Relaxed crystal structures

PtTlPb (F-43m), relaxed in r2SCAN:
{"group": "F-43m", "cell": {"a": 6.702}, "sites": [["Pt", "4a", 0, 0, 0], ["Tl", "4c", 0.25, 0.25, 0.25], ["Pb", "4d", 0.75, 0.75, 0.75]]}

LiCuSn (F-43m), relaxed in PBEsol:
{"group": "F-43m", "cell": {"a": 5.998}, "sites": [["Cu", "4a", 0, 0, 0], ["Li", "4c", 0.25, 0.25, 0.25], ["Sn", "4d", 0.75, 0.75, 0.75]]}

LiCuSn (F-43m), relaxed in r2SCAN:
{"group": "F-43m", "cell": {"a": 6.036}, "sites": [["Cu", "4a", 0, 0, 0], ["Li", "4c", 0.25, 0.25, 0.25], ["Sn", "4d", 0.75, 0.75, 0.75]]}

MgPdSn (P4/nmm), relaxed in r2SCAN:
{"group": "P4/nmm", "origin": 2, "cell": {"a": 4.4, "c": 6.313}, "sites": [["Pd", "2a", 0.75, 0.25, 0], ["Sn", "2c", 0.25, 0.25, 0.2655], ["Mg", "2c", 0.25, 0.25, 0.7284]]}
